Relaxed surfaces of VCrP (Pnma)

Miller indices refer to the conventional cell with roughly a = 6.0 Å, b = 3.3 Å, c = 7.3 Å. A slab's termination, or an adsorbate's site, needn't be the most stable one. Unless it was free, the lattice is the bulk crystal's, which may come from another functional.

A (210) slab (32 Cr, 32 P and 32 V atoms), relaxed in RPBE with the first 48 atoms held:
96
Lattice="7.2224 0 0 0.0795 18.3015 0 0 0 22.5656" pbc="T T F"
P 2.647 2.273 9.546
P 2.686 11.424 9.546
P 1.051 6.854 9.551
P 1.091 16.005 9.551
V 1.254 0.165 9.752
V 2.427 4.743 9.755
V 1.294 9.316 9.752
V 2.467 13.894 9.755
Cr 0.427 2.737 10.078
Cr 3.264 7.301 10.065
Cr 0.466 11.888 10.078
Cr 3.304 16.452 10.065
Cr 4.038 0.585 10.234
Cr 6.875 5.149 10.222
Cr 4.077 9.736 10.234
Cr 6.915 14.3 10.222
V 4.874 3.143 10.545
V 6.048 7.721 10.548
V 4.914 12.294 10.545
V 6.087 16.872 10.548
P 6.251 1.032 10.748
P 6.291 10.183 10.748
P 4.655 5.613 10.754
P 4.695 14.763 10.754
P 1.051 4.25 11.817
P 2.686 8.82 11.811
P 1.091 13.401 11.817
P 2.726 17.971 11.811
V 2.427 2.139 12.021
V 1.294 6.712 12.018
V 2.467 11.29 12.021
V 1.334 15.863 12.018
Cr 0.427 0.133 12.344
Cr 3.264 4.697 12.331
Cr 0.466 9.284 12.344
Cr 3.304 13.848 12.331
Cr 6.875 2.545 12.487
Cr 4.077 7.132 12.5
Cr 6.915 11.696 12.487
Cr 4.117 16.283 12.5
V 4.874 0.539 12.811
V 6.048 5.117 12.814
V 4.914 9.69 12.811
V 6.087 14.268 12.814
P 4.655 3.009 13.02
P 6.291 7.579 13.014
P 4.695 12.16 13.02
P 6.33 16.73 13.014
P 1.003 0.23 7.221
P 2.693 4.81 7.2
P 1.043 9.38 7.221
P 2.733 13.961 7.2
V 1.27 2.657 7.725
V 2.453 7.223 7.745
V 1.31 11.808 7.725
V 2.492 16.374 7.745
Cr 3.996 2.978 7.844
Cr 6.942 7.544 7.832
Cr 4.036 12.129 7.844
Cr 6.982 16.695 7.832
Cr 0.479 5.244 7.933
Cr 0.519 14.395 7.933
Cr 3.217 0.646 7.954
Cr 3.257 9.796 7.954
P 6.205 3.512 8.248
P 6.245 12.663 8.248
P 4.751 8.084 8.272
P 4.791 17.235 8.272
V 6.089 1.066 8.403
V 4.815 5.623 8.406
V 6.129 10.217 8.403
V 4.855 14.773 8.406
V 1.213 4.217 14.162
V 2.527 8.81 14.159
V 1.253 13.367 14.162
V 2.567 17.961 14.159
P 1.097 1.77 14.318
P 2.591 6.349 14.293
P 1.137 10.921 14.318
P 2.631 15.5 14.293
Cr 6.823 0.038 14.633
Cr 4.085 4.637 14.612
Cr 6.863 9.189 14.633
Cr 4.124 13.787 14.612
Cr 3.306 2.304 14.722
Cr 0.4 6.889 14.733
Cr 3.346 11.455 14.722
Cr 0.44 16.04 14.733
V 6.032 2.625 14.841
V 4.889 7.21 14.821
V 6.072 11.776 14.841
V 4.929 16.361 14.821
P 6.299 5.053 15.345
P 6.339 14.203 15.345
P 4.609 0.472 15.365
P 4.649 9.623 15.365

A (210) slab with N added as an adsorbate (32 Cr, 1 N, 32 P and 32 V atoms, net moment 1.1 μB), relaxed in RPBE with the first 52 atoms held:
97
Lattice="7.2224 0 0 0.0795 18.3015 0 0 0 22.5656" pbc="T T F"
P 1.003 0.23 5.971
P 2.693 4.81 5.95
P 1.043 9.38 5.971
P 2.733 13.961 5.95
V 1.27 2.657 6.475
V 2.453 7.223 6.495
V 1.31 11.808 6.475
V 2.492 16.374 6.495
Cr 3.996 2.978 6.594
Cr 6.942 7.544 6.582
Cr 4.036 12.129 6.594
Cr 6.982 16.695 6.582
Cr 3.217 0.646 6.704
Cr 0.479 5.244 6.683
Cr 3.257 9.796 6.704
Cr 0.519 14.395 6.683
P 6.205 3.512 6.998
P 4.751 8.084 7.022
P 6.245 12.663 6.998
P 4.791 17.235 7.022
V 6.089 1.066 7.153
V 4.815 5.623 7.156
V 6.129 10.217 7.153
V 4.855 14.773 7.156
P 2.647 2.273 8.296
P 1.051 6.854 8.301
P 2.686 11.424 8.296
P 1.091 16.005 8.301
V 1.254 0.165 8.502
V 2.427 4.743 8.505
V 1.294 9.316 8.502
V 2.467 13.894 8.505
Cr 0.427 2.737 8.828
Cr 3.264 7.301 8.815
Cr 0.466 11.888 8.828
Cr 3.304 16.452 8.815
Cr 4.038 0.585 8.984
Cr 6.875 5.149 8.972
Cr 4.077 9.736 8.984
Cr 6.915 14.3 8.972
V 4.874 3.143 9.295
V 6.048 7.721 9.298
V 4.914 12.294 9.295
V 6.087 16.872 9.298
P 6.251 1.032 9.498
P 4.655 5.613 9.504
P 6.291 10.183 9.498
P 4.695 14.763 9.504
P 1.051 4.25 10.567
P 2.686 8.82 10.561
P 1.091 13.401 10.567
P 2.726 17.971 10.561
V 2.409 2.122 10.781
V 1.277 6.704 10.788
V 2.464 11.276 10.778
V 1.344 15.84 10.78
Cr 3.222 4.869 11.113
Cr 0.448 0.161 11.169
Cr 0.493 9.376 11.181
Cr 3.281 13.896 11.202
Cr 6.949 11.621 11.34
Cr 4.077 16.181 11.343
Cr 6.827 2.53 11.361
Cr 4.061 7.069 11.356
V 4.835 0.557 11.515
V 6.053 5.136 11.482
V 4.875 9.714 11.507
V 6.117 14.282 11.504
P 6.292 7.625 11.623
P 4.727 12.176 11.609
P 6.307 16.747 11.61
P 4.533 3.057 11.68
V 2.528 8.974 12.92
V 1.278 13.446 12.922
V 2.562 17.974 12.91
P 1.115 1.746 13.032
V 1.337 4.313 13.039
P 2.595 6.568 13.165
P 1.149 11.026 13.239
P 2.637 15.551 13.204
Cr 6.768 0.11 13.294
Cr 4.05 4.806 13.312
Cr 0.376 6.995 13.301
Cr 6.855 9.308 13.297
Cr 3.366 11.609 13.257
Cr 4.176 13.873 13.288
Cr 0.432 16.147 13.274
Cr 3.291 2.334 13.483
V 5.98 2.665 13.51
V 5 16.409 13.548
V 4.97 7.312 13.559
V 6.02 11.878 13.56
P 6.323 5.146 14.008
P 4.645 9.77 14.029
P 6.386 14.308 14.029
P 4.577 0.503 14.067
N 2.741 3.882 14.245

A (210) slab (32 Cr, 32 P and 32 V atoms, net moment 0.2 μB), relaxed in RPBE with the first 52 atoms held:
96
Lattice="7.2224 0 0 0.0795 18.3015 0 0 0 22.5656" pbc="T T F"
P 1.003 0.23 5.971
P 2.693 4.81 5.95
P 1.043 9.38 5.971
P 2.733 13.961 5.95
V 1.27 2.657 6.475
V 2.453 7.223 6.495
V 1.31 11.808 6.475
V 2.492 16.374 6.495
Cr 3.996 2.978 6.594
Cr 6.942 7.544 6.582
Cr 4.036 12.129 6.594
Cr 6.982 16.695 6.582
Cr 3.217 0.646 6.704
Cr 0.479 5.244 6.683
Cr 3.257 9.796 6.704
Cr 0.519 14.395 6.683
P 6.205 3.512 6.998
P 4.751 8.084 7.022
P 6.245 12.663 6.998
P 4.791 17.235 7.022
V 6.089 1.066 7.153
V 4.815 5.623 7.156
V 6.129 10.217 7.153
V 4.855 14.773 7.156
P 2.647 2.273 8.296
P 1.051 6.854 8.301
P 2.686 11.424 8.296
P 1.091 16.005 8.301
V 1.254 0.165 8.502
V 2.427 4.743 8.505
V 1.294 9.316 8.502
V 2.467 13.894 8.505
Cr 0.427 2.737 8.828
Cr 3.264 7.301 8.815
Cr 0.466 11.888 8.828
Cr 3.304 16.452 8.815
Cr 4.038 0.585 8.984
Cr 6.875 5.149 8.972
Cr 4.077 9.736 8.984
Cr 6.915 14.3 8.972
V 4.874 3.143 9.295
V 6.048 7.721 9.298
V 4.914 12.294 9.295
V 6.087 16.872 9.298
P 6.251 1.032 9.498
P 4.655 5.613 9.504
P 6.291 10.183 9.498
P 4.695 14.763 9.504
P 1.051 4.25 10.567
P 2.686 8.82 10.561
P 1.091 13.401 10.567
P 2.726 17.971 10.561
V 2.415 2.12 10.782
V 1.302 6.696 10.782
V 2.455 11.27 10.786
V 1.341 15.848 10.783
Cr 0.451 0.194 11.192
Cr 3.238 4.754 11.203
Cr 0.492 9.345 11.191
Cr 3.28 13.905 11.204
Cr 6.901 2.468 11.343
Cr 6.944 11.618 11.344
Cr 4.045 7.044 11.351
Cr 4.085 16.193 11.351
V 4.837 0.552 11.51
V 6.077 5.138 11.505
V 4.878 9.701 11.509
V 6.116 14.287 11.504
P 4.677 3.026 11.613
P 6.28 7.605 11.619
P 4.72 12.177 11.61
P 6.319 16.756 11.618
V 1.228 4.307 12.922
V 2.512 8.899 12.917
V 1.271 13.457 12.922
V 2.552 18.046 12.918
P 1.115 1.855 13.211
P 2.589 6.437 13.192
P 1.154 11.007 13.218
P 2.631 15.586 13.197
Cr 6.794 0.158 13.291
Cr 3.325 2.452 13.278
Cr 4.123 4.743 13.287
Cr 0.384 7.018 13.307
Cr 6.834 9.31 13.294
Cr 3.364 11.604 13.262
Cr 4.165 13.891 13.284
Cr 0.424 16.167 13.299
V 5.979 2.721 13.557
V 4.956 7.304 13.552
V 6.016 11.872 13.558
V 4.999 16.453 13.553
P 4.584 0.598 14.032
P 6.333 5.167 14.03
P 4.621 9.753 14.029
P 6.375 14.318 14.028
